Relaxed structures from a DFT study of Li on Cu's site at the top of the slip by 1/2[1-10] on (110) in Cu (Fm-3m)

They can include metastable forms and reference structures, such as a clean host or a free molecule. Learned potentials proposed many of the starting structures, and made any amorphous part.

A guest at one site (Cu135Li), relaxed in r2SCAN with the slip held:
136
Lattice="5.0568 -7.1514 0 5.0568 7.1514 0 0 -1.7878 21.5596" pbc="T T T"
Cu 3.793 -5.364 0.716
Cu 6.321 -5.364 0.716
Cu 1.264 -1.788 0.715
Cu 3.793 -1.788 0.715
Cu 6.321 -1.788 0.715
Cu 8.849 -1.788 0.715
Cu 3.793 1.788 0.714
Cu 6.321 1.788 0.714
Cu 5.057 -7.151 1.977
Cu 2.529 -3.576 1.979
Cu 5.057 -3.576 1.98
Cu 7.585 -3.576 1.979
Cu 2.529 0 1.979
Cu 5.057 0 1.979
Cu 7.585 0 1.979
Cu 5.057 3.576 1.979
Cu 3.792 -5.364 3.246
Cu 6.322 -5.364 3.246
Cu 1.265 -1.788 3.245
Cu 3.793 -1.788 3.245
Cu 6.32 -1.788 3.245
Cu 8.848 -1.788 3.245
Cu 3.793 1.788 3.244
Cu 6.32 1.788 3.244
Cu 5.057 -7.152 4.498
Cu 2.528 -3.576 4.506
Cu 5.057 -3.578 4.506
Cu 7.585 -3.576 4.506
Cu 2.53 0 4.506
Cu 5.057 0 4.505
Cu 7.584 0 4.506
Cu 5.057 3.578 4.505
Cu 3.794 -5.368 5.775
Cu 6.32 -5.368 5.775
Cu 1.263 -1.783 5.775
Cu 3.793 -1.79 5.775
Cu 6.32 -1.79 5.775
Cu 8.851 -1.783 5.775
Cu 3.793 1.79 5.774
Cu 6.32 1.79 5.774
Cu 5.057 -7.152 7.028
Cu 2.528 -3.575 7.015
Cu 5.057 -3.587 7.022
Cu 7.585 -3.575 7.015
Cu 2.523 0 7.025
Cu 5.057 0 7.015
Cu 7.591 0 7.025
Cu 5.057 3.587 7.021
Cu 3.785 -5.372 8.332
Cu 6.328 -5.372 8.332
Cu 1.271 -1.779 8.332
Cu 3.8 -1.801 8.326
Cu 6.314 -1.801 8.326
Cu 8.842 -1.779 8.332
Cu 3.799 1.801 8.326
Cu 6.314 1.801 8.326
Li 5.057 -7.15 9.532
Cu 2.529 -3.576 9.489
Cu 5.057 -3.602 9.489
Cu 7.585 -3.576 9.489
Cu 2.577 0 9.475
Cu 5.057 0 9.472
Cu 7.537 0 9.475
Cu 5.057 3.601 9.488
Cu 5.057 -5.373 10.992
Cu 2.501 -1.778 10.968
Cu 5.057 -1.789 10.958
Cu 7.612 -1.778 10.968
Cu 2.502 1.778 10.968
Cu 5.057 1.789 10.958
Cu 7.612 1.778 10.968
Cu 5.057 5.374 10.991
Cu 3.79 -3.567 12.124
Cu 6.324 -3.567 12.124
Cu 3.792 0 12.12
Cu 6.321 0 12.12
Cu 3.789 3.567 12.124
Cu 6.324 3.567 12.124
Cu 1.263 0 12.158
Cu 8.85 0 12.158
Cu 5.057 -5.359 13.448
Cu 2.529 -1.79 13.439
Cu 5.057 -1.787 13.43
Cu 7.585 -1.79 13.439
Cu 2.528 1.79 13.439
Cu 5.057 1.787 13.429
Cu 7.585 1.79 13.439
Cu 5.057 5.359 13.448
Cu 3.794 -3.574 14.684
Cu 6.32 -3.574 14.684
Cu 1.265 0 14.697
Cu 3.792 0 14.68
Cu 6.321 0 14.68
Cu 8.848 0 14.697
Cu 3.793 3.574 14.684
Cu 6.32 3.574 14.684
Cu 5.057 -5.362 15.959
Cu 2.529 -1.789 15.955
Cu 5.057 -1.786 15.951
Cu 7.585 -1.789 15.955
Cu 2.528 1.789 15.954
Cu 5.057 1.786 15.95
Cu 7.585 1.789 15.954
Cu 5.057 5.362 15.958
Cu 3.793 -3.575 17.215
Cu 6.321 -3.575 17.215
Cu 1.264 0 17.22
Cu 3.792 0 17.213
Cu 6.321 0 17.213
Cu 8.849 0 17.22
Cu 3.792 3.575 17.215
Cu 6.321 3.575 17.215
Cu 5.057 -5.362 18.483
Cu 2.528 -1.788 18.481
Cu 5.057 -1.787 18.48
Cu 7.585 -1.788 18.481
Cu 2.528 1.788 18.481
Cu 5.057 1.787 18.479
Cu 7.585 1.788 18.481
Cu 5.057 5.362 18.482
Cu 3.793 -3.575 19.746
Cu 6.321 -3.575 19.746
Cu 1.264 0 19.748
Cu 3.793 0 19.744
Cu 6.321 0 19.744
Cu 8.849 0 19.748
Cu 3.792 3.575 19.745
Cu 6.321 3.575 19.745
Cu 5.057 -5.363 21.011
Cu 2.528 -1.788 21.01
Cu 5.057 -1.788 21.01
Cu 7.585 -1.788 21.01
Cu 2.528 1.788 21.01
Cu 5.057 1.788 21.009
Cu 7.586 1.788 21.01
Cu 5.057 5.363 21.009

A guest at one site (Cu135Li), relaxed in r2SCAN with the slip held:
136
Lattice="5.0568 -7.1514 0 5.0568 7.1514 0 0 -1.7878 21.5596" pbc="T T T"
Cu 3.792 -5.364 0.714
Cu 6.321 -5.363 0.708
Cu 1.264 -1.788 0.713
Cu 3.793 -1.788 0.714
Cu 6.321 -1.788 0.714
Cu 8.849 -1.788 0.714
Cu 3.793 1.788 0.714
Cu 6.321 1.788 0.715
Cu 5.056 -7.151 1.977
Cu 2.528 -3.576 1.978
Cu 5.056 -3.575 1.977
Cu 7.586 -3.575 1.977
Cu 2.529 0 1.977
Cu 5.057 0.001 1.979
Cu 7.585 0.001 1.979
Cu 5.057 3.575 1.978
Cu 3.792 -5.363 3.246
Cu 6.321 -5.363 3.229
Cu 1.264 -1.788 3.243
Cu 3.792 -1.788 3.243
Cu 6.321 -1.787 3.243
Cu 8.85 -1.788 3.243
Cu 3.793 1.788 3.246
Cu 6.321 1.788 3.244
Cu 5.058 -7.149 4.5
Cu 2.529 -3.578 4.504
Cu 5.058 -3.578 4.501
Cu 7.584 -3.578 4.501
Cu 2.527 0.002 4.5
Cu 5.056 0.002 4.505
Cu 7.586 0.002 4.505
Cu 5.057 3.573 4.504
Cu 3.802 -5.363 5.784
Cu 6.321 -5.364 5.758
Cu 1.264 -1.788 5.77
Cu 3.792 -1.788 5.762
Cu 6.321 -1.789 5.771
Cu 8.85 -1.788 5.762
Cu 3.783 1.788 5.784
Cu 6.321 1.788 5.774
Cu 5.052 -7.157 7.014
Cu 2.526 -3.572 7.019
Cu 5.052 -3.57 7.016
Cu 7.589 -3.57 7.016
Cu 2.533 -0.005 7.014
Cu 5.059 -0.003 7.019
Cu 7.583 -0.003 7.019
Cu 5.059 3.579 7.019
Cu 3.783 -5.363 8.331
Li 6.321 -5.362 8.348
Cu 1.264 -1.768 8.329
Cu 3.793 -1.788 8.321
Cu 6.321 -1.808 8.331
Cu 8.849 -1.788 8.321
Cu 3.803 1.788 8.331
Cu 6.321 1.788 8.326
Cu 5.038 -7.156 9.489
Cu 2.522 -3.572 9.482
Cu 5.038 -3.571 9.491
Cu 7.604 -3.571 9.491
Cu 2.547 -0.005 9.489
Cu 5.063 -0.004 9.482
Cu 7.579 -0.004 9.482
Cu 5.063 3.579 9.482
Cu 5.053 -5.364 10.977
Cu 2.527 -1.791 10.982
Cu 5.059 -1.784 10.983
Cu 7.583 -1.784 10.983
Cu 2.532 1.788 10.977
Cu 5.056 1.788 10.973
Cu 7.586 1.788 10.973
Cu 5.058 5.36 10.982
Cu 3.792 -3.576 12.135
Cu 6.321 -3.579 12.127
Cu 1.264 0.004 12.126
Cu 3.793 0 12.136
Cu 6.321 0.003 12.134
Cu 8.849 0 12.136
Cu 3.793 3.576 12.135
Cu 6.321 3.573 12.133
Cu 5.056 -5.364 13.445
Cu 2.527 -1.786 13.443
Cu 5.058 -1.789 13.444
Cu 7.584 -1.789 13.444
Cu 2.529 1.788 13.445
Cu 5.056 1.788 13.441
Cu 7.586 1.788 13.441
Cu 5.058 5.365 13.443
Cu 3.792 -3.575 14.688
Cu 6.321 -3.577 14.687
Cu 1.264 0.001 14.686
Cu 3.793 0 14.688
Cu 6.321 0 14.688
Cu 8.849 0 14.688
Cu 3.793 3.576 14.688
Cu 6.321 3.575 14.687
Cu 5.057 -5.364 15.958
Cu 2.528 -1.787 15.956
Cu 5.057 -1.788 15.957
Cu 7.585 -1.788 15.957
Cu 2.528 1.788 15.958
Cu 5.057 1.788 15.957
Cu 7.585 1.788 15.957
Cu 5.057 5.364 15.956
Cu 3.792 -3.576 17.216
Cu 6.321 -3.576 17.216
Cu 1.264 0 17.215
Cu 3.793 0 17.217
Cu 6.321 0 17.217
Cu 8.849 0 17.217
Cu 3.793 3.576 17.216
Cu 6.321 3.576 17.216
Cu 5.057 -5.363 18.483
Cu 2.528 -1.788 18.481
Cu 5.057 -1.788 18.482
Cu 7.585 -1.788 18.482
Cu 2.529 1.788 18.483
Cu 5.057 1.788 18.482
Cu 7.585 1.788 18.482
Cu 5.057 5.363 18.481
Cu 3.793 -3.576 19.746
Cu 6.321 -3.575 19.745
Cu 1.264 0 19.743
Cu 3.792 0 19.745
Cu 6.321 0 19.746
Cu 8.85 0 19.745
Cu 3.792 3.576 19.746
Cu 6.321 3.575 19.745
Cu 5.057 -5.363 21.01
Cu 2.528 -1.788 21.009
Cu 5.057 -1.788 21.01
Cu 7.585 -1.788 21.01
Cu 2.528 1.788 21.01
Cu 5.057 1.788 21.009
Cu 7.585 1.788 21.009
Cu 5.057 5.363 21.009

A guest at one site (Cu135Li), relaxed in r2SCAN with the slip held:
136
Lattice="5.0568 -7.1514 0 5.0568 7.1514 0 0 -1.7878 21.5596" pbc="T T T"
Cu 3.792 -5.363 0.714
Cu 6.322 -5.363 0.714
Cu 1.265 -1.788 0.713
Cu 3.793 -1.787 0.715
Cu 6.321 -1.787 0.715
Cu 8.849 -1.788 0.713
Cu 3.793 1.787 0.714
Cu 6.321 1.787 0.714
Cu 5.057 -7.151 1.965
Cu 2.528 -3.576 1.978
Cu 5.057 -3.575 1.978
Cu 7.585 -3.576 1.978
Cu 2.528 0 1.98
Cu 5.057 0 1.98
Cu 7.585 0 1.98
Cu 5.057 3.575 1.978
Cu 3.795 -5.366 3.241
Cu 6.319 -5.366 3.241
Cu 1.262 -1.786 3.24
Cu 3.792 -1.786 3.246
Cu 6.322 -1.786 3.246
Cu 8.851 -1.786 3.24
Cu 3.792 1.786 3.245
Cu 6.321 1.786 3.245
Cu 5.057 -7.152 4.494
Cu 2.528 -3.575 4.496
Cu 5.057 -3.575 4.503
Cu 7.585 -3.575 4.496
Cu 2.518 0 4.514
Cu 5.057 0 4.506
Cu 7.595 0 4.514
Cu 5.057 3.575 4.502
Cu 3.787 -5.356 5.768
Cu 6.327 -5.356 5.768
Cu 1.27 -1.796 5.766
Cu 3.794 -1.791 5.775
Cu 6.319 -1.791 5.775
Cu 8.844 -1.796 5.766
Cu 3.794 1.791 5.775
Cu 6.319 1.791 5.775
Li 5.057 -7.151 7.018
Cu 2.528 -3.576 7.023
Cu 5.057 -3.59 7.02
Cu 7.585 -3.576 7.023
Cu 2.537 0 7.018
Cu 5.057 0 7.02
Cu 7.577 0 7.018
Cu 5.057 3.59 7.019
Cu 3.789 -5.353 8.337
Cu 6.325 -5.353 8.337
Cu 1.268 -1.798 8.336
Cu 3.793 -1.789 8.329
Cu 6.321 -1.789 8.329
Cu 8.846 -1.798 8.336
Cu 3.793 1.789 8.329
Cu 6.321 1.789 8.329
Cu 5.057 -7.151 9.483
Cu 2.528 -3.576 9.5
Cu 5.057 -3.573 9.486
Cu 7.585 -3.576 9.5
Cu 2.512 0 9.473
Cu 5.057 0 9.486
Cu 7.601 0 9.473
Cu 5.057 3.573 9.485
Cu 5.057 -5.365 10.972
Cu 2.531 -1.78 10.978
Cu 5.057 -1.788 10.976
Cu 7.582 -1.78 10.978
Cu 2.531 1.78 10.978
Cu 5.057 1.788 10.975
Cu 7.582 1.78 10.978
Cu 5.057 5.366 10.971
Cu 3.792 -3.577 12.129
Cu 6.321 -3.577 12.129
Cu 1.265 0 12.139
Cu 3.795 0 12.134
Cu 6.319 0 12.134
Cu 8.849 0 12.139
Cu 3.792 3.577 12.129
Cu 6.322 3.577 12.129
Cu 5.057 -5.364 13.439
Cu 2.529 -1.788 13.442
Cu 5.057 -1.789 13.441
Cu 7.585 -1.788 13.442
Cu 2.529 1.788 13.442
Cu 5.057 1.79 13.44
Cu 7.585 1.788 13.442
Cu 5.057 5.363 13.438
Cu 3.793 -3.576 14.686
Cu 6.321 -3.576 14.686
Cu 1.265 0 14.69
Cu 3.793 0 14.687
Cu 6.321 0 14.687
Cu 8.849 0 14.69
Cu 3.793 3.576 14.686
Cu 6.321 3.576 14.686
Cu 5.057 -5.363 15.955
Cu 2.528 -1.788 15.956
Cu 5.057 -1.788 15.956
Cu 7.585 -1.788 15.956
Cu 2.528 1.788 15.956
Cu 5.057 1.788 15.955
Cu 7.585 1.788 15.956
Cu 5.057 5.363 15.955
Cu 3.793 -3.575 17.216
Cu 6.321 -3.575 17.216
Cu 1.264 0 17.217
Cu 3.793 0 17.216
Cu 6.321 0 17.216
Cu 8.849 0 17.217
Cu 3.792 3.575 17.216
Cu 6.321 3.575 17.216
Cu 5.057 -5.363 18.481
Cu 2.528 -1.788 18.481
Cu 5.057 -1.788 18.482
Cu 7.586 -1.788 18.481
Cu 2.528 1.788 18.481
Cu 5.057 1.787 18.481
Cu 7.585 1.788 18.481
Cu 5.057 5.363 18.479
Cu 3.792 -3.576 19.746
Cu 6.321 -3.576 19.746
Cu 1.264 0 19.746
Cu 3.792 0 19.745
Cu 6.321 0 19.745
Cu 8.85 0 19.746
Cu 3.793 3.575 19.745
Cu 6.321 3.575 19.745
Cu 5.057 -5.363 21.01
Cu 2.528 -1.788 21.009
Cu 5.057 -1.788 21.01
Cu 7.585 -1.788 21.009
Cu 2.528 1.788 21.01
Cu 5.057 1.788 21.01
Cu 7.585 1.788 21.01
Cu 5.057 5.363 21.005

A guest at one site (Cu135Li), relaxed in r2SCAN with the slip held:
136
Lattice="5.0568 -7.1514 0 5.0568 7.1514 0 0 -1.7878 21.5596" pbc="T T T"
Cu 3.784 -5.364 0.715
Li 6.321 -5.364 0.715
Cu 1.264 -1.773 0.714
Cu 3.793 -1.788 0.714
Cu 6.321 -1.803 0.715
Cu 8.849 -1.788 0.714
Cu 3.801 1.788 0.715
Cu 6.321 1.788 0.714
Cu 5.051 -7.159 1.984
Cu 2.527 -3.573 1.978
Cu 5.051 -3.568 1.985
Cu 7.591 -3.568 1.985
Cu 2.534 -0.007 1.984
Cu 5.058 -0.002 1.978
Cu 7.584 -0.002 1.978
Cu 5.058 3.578 1.978
Cu 3.802 -5.364 3.235
Cu 1.264 -1.788 3.246
Cu 6.321 -1.787 3.246
Cu 3.783 1.788 3.235
Cu 6.321 1.788 3.244
Cu 6.321 -5.363 3.256
Cu 3.793 -1.788 3.254
Cu 8.849 -1.788 3.254
Cu 5.059 -7.15 4.507
Cu 2.529 -3.577 4.503
Cu 5.059 -3.577 4.508
Cu 7.583 -3.577 4.508
Cu 2.526 0.002 4.507
Cu 5.056 0.002 4.504
Cu 7.585 0.002 4.504
Cu 5.056 3.574 4.503
Cu 3.793 -5.364 5.772
Cu 6.321 -5.364 5.787
Cu 1.264 -1.788 5.775
Cu 3.793 -1.788 5.775
Cu 6.321 -1.787 5.775
Cu 8.849 -1.788 5.775
Cu 3.792 1.788 5.772
Cu 6.321 1.788 5.773
Cu 5.056 -7.152 7.021
Cu 2.528 -3.576 7.019
Cu 5.056 -3.575 7.021
Cu 7.586 -3.575 7.021
Cu 2.529 0 7.021
Cu 5.057 0.001 7.02
Cu 7.585 0.001 7.02
Cu 5.057 3.575 7.019
Cu 3.792 -5.364 8.33
Cu 6.321 -5.364 8.334
Cu 1.264 -1.788 8.329
Cu 3.793 -1.788 8.329
Cu 6.321 -1.788 8.33
Cu 8.849 -1.788 8.329
Cu 3.793 1.788 8.33
Cu 6.321 1.788 8.329
Cu 5.057 -7.152 9.485
Cu 2.528 -3.576 9.485
Cu 5.057 -3.575 9.485
Cu 7.585 -3.575 9.485
Cu 2.528 0 9.485
Cu 5.057 0 9.485
Cu 7.585 0 9.485
Cu 5.057 3.576 9.485
Cu 5.056 -5.363 10.976
Cu 2.529 -1.788 10.975
Cu 5.057 -1.788 10.976
Cu 7.585 -1.788 10.976
Cu 2.529 1.788 10.976
Cu 5.057 1.788 10.975
Cu 7.585 1.788 10.975
Cu 5.056 5.363 10.975
Cu 3.793 -3.576 12.131
Cu 6.321 -3.576 12.131
Cu 1.264 0 12.128
Cu 3.792 0 12.13
Cu 6.321 0 12.132
Cu 8.85 0 12.13
Cu 3.792 3.576 12.131
Cu 6.321 3.575 12.131
Cu 5.057 -5.363 13.441
Cu 2.528 -1.788 13.44
Cu 5.057 -1.788 13.441
Cu 7.585 -1.788 13.441
Cu 2.528 1.788 13.441
Cu 5.057 1.788 13.44
Cu 7.585 1.788 13.44
Cu 5.057 5.363 13.44
Cu 3.793 -3.576 14.686
Cu 6.321 -3.575 14.686
Cu 1.264 0 14.682
Cu 3.793 0 14.686
Cu 6.321 0 14.686
Cu 8.849 0 14.686
Cu 3.793 3.576 14.686
Cu 6.321 3.575 14.686
Cu 5.056 -5.363 15.955
Cu 2.529 -1.788 15.954
Cu 5.057 -1.787 15.956
Cu 7.585 -1.787 15.956
Cu 2.529 1.788 15.955
Cu 5.057 1.787 15.955
Cu 7.585 1.787 15.955
Cu 5.056 5.363 15.954
Cu 3.793 -3.576 17.215
Cu 6.321 -3.575 17.215
Cu 1.264 0 17.202
Cu 3.793 0 17.217
Cu 6.321 0 17.216
Cu 8.849 0 17.217
Cu 3.793 3.576 17.215
Cu 6.321 3.575 17.215
Cu 5.059 -5.365 18.479
Cu 2.526 -1.786 18.478
Cu 5.056 -1.786 18.483
Cu 7.586 -1.786 18.483
Cu 2.526 1.786 18.479
Cu 5.056 1.786 18.482
Cu 7.586 1.786 18.482
Cu 5.059 5.365 18.478
Cu 3.792 -3.575 19.736
Cu 6.321 -3.575 19.745
Cu 1.264 0 19.734
Cu 6.321 0 19.746
Cu 3.793 3.576 19.736
Cu 6.321 3.575 19.744
Cu 3.783 0 19.755
Cu 8.859 0 19.755
Cu 5.051 -5.357 21.005
Cu 2.534 -1.795 21.004
Cu 5.058 -1.79 21.011
Cu 7.584 -1.79 21.011
Cu 2.534 1.795 21.005
Cu 5.058 1.79 21.011
Cu 7.584 1.79 21.011
Cu 5.051 5.357 21.004

A guest at one site (Cu135Li), relaxed in r2SCAN with the slip held:
136
Lattice="5.0568 -7.1514 0 5.0568 7.1514 0 0 -1.7878 21.5596" pbc="T T T"
Cu 3.787 -5.37 0.72
Cu 6.326 -5.37 0.72
Cu 1.263 -1.786 0.713
Cu 3.787 -1.781 0.721
Cu 6.326 -1.781 0.721
Cu 8.851 -1.786 0.713
Cu 3.794 1.786 0.714
Cu 6.32 1.786 0.714
Cu 5.057 -7.152 1.98
Cu 2.538 -3.576 1.97
Cu 5.057 -3.575 1.991
Cu 7.575 -3.576 1.97
Cu 2.529 0 1.988
Cu 5.057 0.001 1.981
Cu 7.585 0 1.988
Cu 5.057 3.576 1.978
Cu 3.794 -5.362 3.247
Cu 6.319 -5.362 3.247
Cu 1.265 -1.79 3.243
Cu 3.795 -1.789 3.248
Cu 6.319 -1.789 3.248
Cu 8.849 -1.79 3.243
Cu 3.792 1.789 3.244
Cu 6.321 1.789 3.244
Cu 5.057 -7.152 4.505
Cu 2.528 -3.576 4.503
Cu 5.057 -3.576 4.517
Cu 7.585 -3.576 4.503
Cu 2.529 0 4.505
Cu 5.057 0.001 4.506
Cu 7.585 0 4.505
Cu 5.057 3.576 4.504
Cu 3.792 -5.364 5.775
Cu 6.322 -5.364 5.775
Cu 1.264 -1.789 5.773
Cu 3.792 -1.788 5.775
Cu 6.322 -1.788 5.775
Cu 8.849 -1.789 5.773
Cu 3.793 1.789 5.774
Cu 6.321 1.789 5.774
Cu 5.057 -7.152 7.02
Cu 2.528 -3.576 7.02
Cu 5.057 -3.576 7.024
Cu 7.586 -3.576 7.02
Cu 2.528 0 7.02
Cu 5.057 0 7.02
Cu 7.585 0 7.02
Cu 5.057 3.576 7.02
Cu 3.793 -5.364 8.329
Cu 6.321 -5.364 8.329
Cu 1.264 -1.788 8.329
Cu 3.793 -1.788 8.329
Cu 6.321 -1.788 8.329
Cu 8.849 -1.788 8.329
Cu 3.793 1.788 8.33
Cu 6.321 1.788 8.33
Cu 5.057 -7.152 9.485
Cu 2.529 -3.576 9.485
Cu 5.057 -3.575 9.487
Cu 7.585 -3.576 9.485
Cu 2.528 0 9.485
Cu 5.057 0 9.485
Cu 7.586 0 9.485
Cu 5.057 3.576 9.485
Cu 5.057 -5.364 10.973
Cu 2.529 -1.788 10.975
Cu 5.057 -1.787 10.976
Cu 7.585 -1.788 10.975
Cu 2.528 1.788 10.975
Cu 5.057 1.788 10.975
Cu 7.585 1.788 10.975
Cu 5.057 5.363 10.975
Cu 3.793 -3.576 12.131
Cu 6.321 -3.576 12.131
Cu 1.264 0 12.131
Cu 3.793 0 12.131
Cu 6.321 0 12.131
Cu 8.849 0 12.131
Cu 3.793 3.576 12.13
Cu 6.321 3.576 12.13
Cu 5.057 -5.363 13.436
Cu 2.528 -1.788 13.44
Cu 5.057 -1.787 13.44
Cu 7.585 -1.788 13.44
Cu 2.529 1.788 13.44
Cu 5.057 1.788 13.441
Cu 7.585 1.788 13.44
Cu 5.057 5.363 13.44
Cu 3.792 -3.575 14.685
Cu 6.322 -3.575 14.685
Cu 1.265 0 14.685
Cu 3.793 0.001 14.687
Cu 6.321 0.001 14.687
Cu 8.849 0 14.685
Cu 3.793 3.575 14.686
Cu 6.321 3.575 14.686
Cu 5.057 -5.363 15.943
Cu 2.528 -1.788 15.955
Cu 5.057 -1.787 15.955
Cu 7.585 -1.788 15.955
Cu 2.529 1.788 15.957
Cu 5.057 1.788 15.956
Cu 7.585 1.788 15.957
Cu 5.057 5.363 15.954
Cu 3.794 -3.577 17.213
Cu 6.319 -3.577 17.213
Cu 1.262 0.002 17.212
Cu 3.792 0.002 17.217
Cu 6.322 0.002 17.217
Cu 8.851 0.002 17.212
Cu 3.792 3.574 17.216
Cu 6.321 3.574 17.216
Cu 5.057 -5.364 18.469
Cu 2.528 -1.788 18.472
Cu 5.057 -1.788 18.48
Cu 7.585 -1.788 18.472
Cu 2.518 1.788 18.49
Cu 5.057 1.788 18.482
Cu 7.595 1.788 18.49
Cu 5.057 5.363 18.48
Cu 3.787 -3.569 19.74
Cu 6.326 -3.569 19.74
Cu 1.269 -0.007 19.739
Cu 3.794 -0.002 19.747
Cu 6.319 -0.002 19.747
Cu 8.844 -0.007 19.739
Cu 3.794 3.578 19.747
Cu 6.32 3.578 19.747
Li 5.057 -5.364 21.01
Cu 2.528 -1.788 21.01
Cu 5.057 -1.802 21.011
Cu 7.585 -1.788 21.01
Cu 2.536 1.788 21.01
Cu 5.057 1.788 21.01
Cu 7.577 1.788 21.01
Cu 5.057 5.378 21.009
